Relaxed structures: AlAs/In0.1875Al0.8125As0.625Sb0.375 on AlAs0.8125Sb0.1875(001)

Each layer is strained to the substrate's lattice, and an alloy is one quasirandom cell.

Bulk In0.1875Al0.8125As0.625Sb0.375, strained in its (001) plane (13 Al, 10 As, 3 In and 6 Sb atoms), relaxed in r2SCAN+rVV10:
32
Lattice="8.1445 0 0 0 8.1445 0 0 0 12.1534" pbc="T T T"
In 4.058 8.041 0.829
Al 4.05 4.171 0.851
In 0.007 0.005 0.964
Al 0.016 4.084 0.962
As 2.082 4.108 2.322
As 6.057 4.108 2.313
As 2.082 8.115 2.508
As 6.057 8.116 2.511
Al 2.154 2.077 3.728
Al 5.967 2.081 3.766
Al 2.058 6.067 3.826
Al 6.08 6.063 3.861
Sb 0.012 2.127 5.211
As 0.024 5.999 5.184
As 4.032 2.052 5.29
As 4.041 6.093 5.283
Al 3.981 4.079 6.698
Al 3.983 8.138 6.692
Al 0.116 4.189 6.798
In 0.082 8.032 6.806
Sb 6.091 4.117 8.248
As 2.082 4.113 8.256
As 2.175 8.11 8.359
Sb 5.984 8.102 8.379
Al 2.065 2.067 9.659
Al 2.153 6.077 9.779
Al 6.118 2.082 9.858
Al 5.975 6.055 9.987
Sb 0.07 2.126 11.378
Sb 4.034 2.129 11.384
Sb 0.041 6.033 11.375
As 4.007 5.988 11.388

A superlattice of the two layers (43 Al, 41 As, 5 In and 7 Sb atoms), relaxed in r2SCAN:
96
Lattice="8.1445 0 0 0 8.1445 0 0 0 34.9532" pbc="T T T"
Al 4.078 4.083 0.632
Al 4.078 8.142 0.589
Al 8.14 4.164 0.704
Al 8.139 8.059 0.663
As 2.055 8.13 2.03
As 6.089 8.13 2.04
As 2.055 4.09 2.059
As 6.09 4.09 2.069
Al 2.036 2.032 3.432
Al 6.107 2.032 3.438
Al 2.057 6.115 3.463
Al 6.086 6.115 3.47
As 0.001 2.034 4.838
As 4.07 2.035 4.842
As 0.001 6.111 4.843
As 4.07 6.112 4.882
Al 8.144 0.001 6.245
Al 8.144 4.071 6.246
Al 4.07 0.009 6.258
Al 4.07 4.064 6.259
As 2.032 0.002 7.648
As 6.109 0.002 7.648
As 2.032 4.069 7.657
As 6.109 4.069 7.657
Al 2.033 2.029 9.054
Al 6.107 2.029 9.056
Al 2.034 6.114 9.051
Al 6.106 6.113 9.053
As 4.069 2.023 10.457
As 8.144 2.022 10.451
As 4.069 6.118 10.456
As 8.143 6.118 10.453
Al -0.001 4.067 11.827
Al 4.067 4.071 11.837
Al 8.143 0 11.874
Al 4.068 8.143 11.883
As 2.027 4.066 13.227
As 6.111 4.066 13.216
As 2.027 0 13.297
As 6.112 0 13.288
Al 6.121 6.073 14.645
Al 2.029 2.065 14.673
Al 6.109 2.066 14.659
Al 2.016 6.074 14.659
As 4.076 2.122 16.047
As 4.076 6.003 16.003
As 8.133 2.132 16.068
As 8.132 6.011 16.069
Al 4.078 4.087 17.52
In 4.084 8.111 17.538
In 8.125 0.002 17.594
Al 8.13 4.069 17.582
As 2.065 4.085 18.951
As 6.068 4.084 18.999
As 2.056 8.122 19.154
As 6.079 8.123 19.212
Al 2.131 2.076 20.398
Al 5.985 2.08 20.471
Al 2.056 6.056 20.467
Al 6.081 6.052 20.537
Sb 0.02 2.127 21.923
As 0.032 5.994 21.858
As 4.021 2.049 21.961
As 4.031 6.09 21.95
Al 3.978 4.077 23.379
Al 3.979 8.136 23.374
Al 0.118 4.197 23.494
In 0.082 8.021 23.503
Sb 6.087 4.121 24.943
As 2.087 4.115 24.951
As 2.18 8.108 25.056
Sb 5.977 8.102 25.078
Al 2.072 2.07 26.358
Al 2.158 6.075 26.481
Al 6.117 2.086 26.564
Al 5.969 6.055 26.695
Sb 0.078 2.131 28.081
Sb 4.032 2.142 28.102
Sb 0.045 6.037 28.077
As 4.002 5.984 28.104
Al 4.043 4.179 29.745
In 4.047 8.043 29.693
In 0.025 0.009 29.828
Al 0.03 4.091 29.825
As 2.07 4.119 31.236
As 6.078 4.119 31.178
As 2.087 8.117 31.403
As 6.061 8.118 31.351
Al 2.158 2.078 32.641
Al 5.987 2.08 32.605
Al 6.103 6.081 32.723
Al 2.044 6.082 32.76
Sb 8.135 2.061 34.107
As 8.137 6.09 34.148
As 4.083 2.066 34.155
As 4.083 6.088 34.155
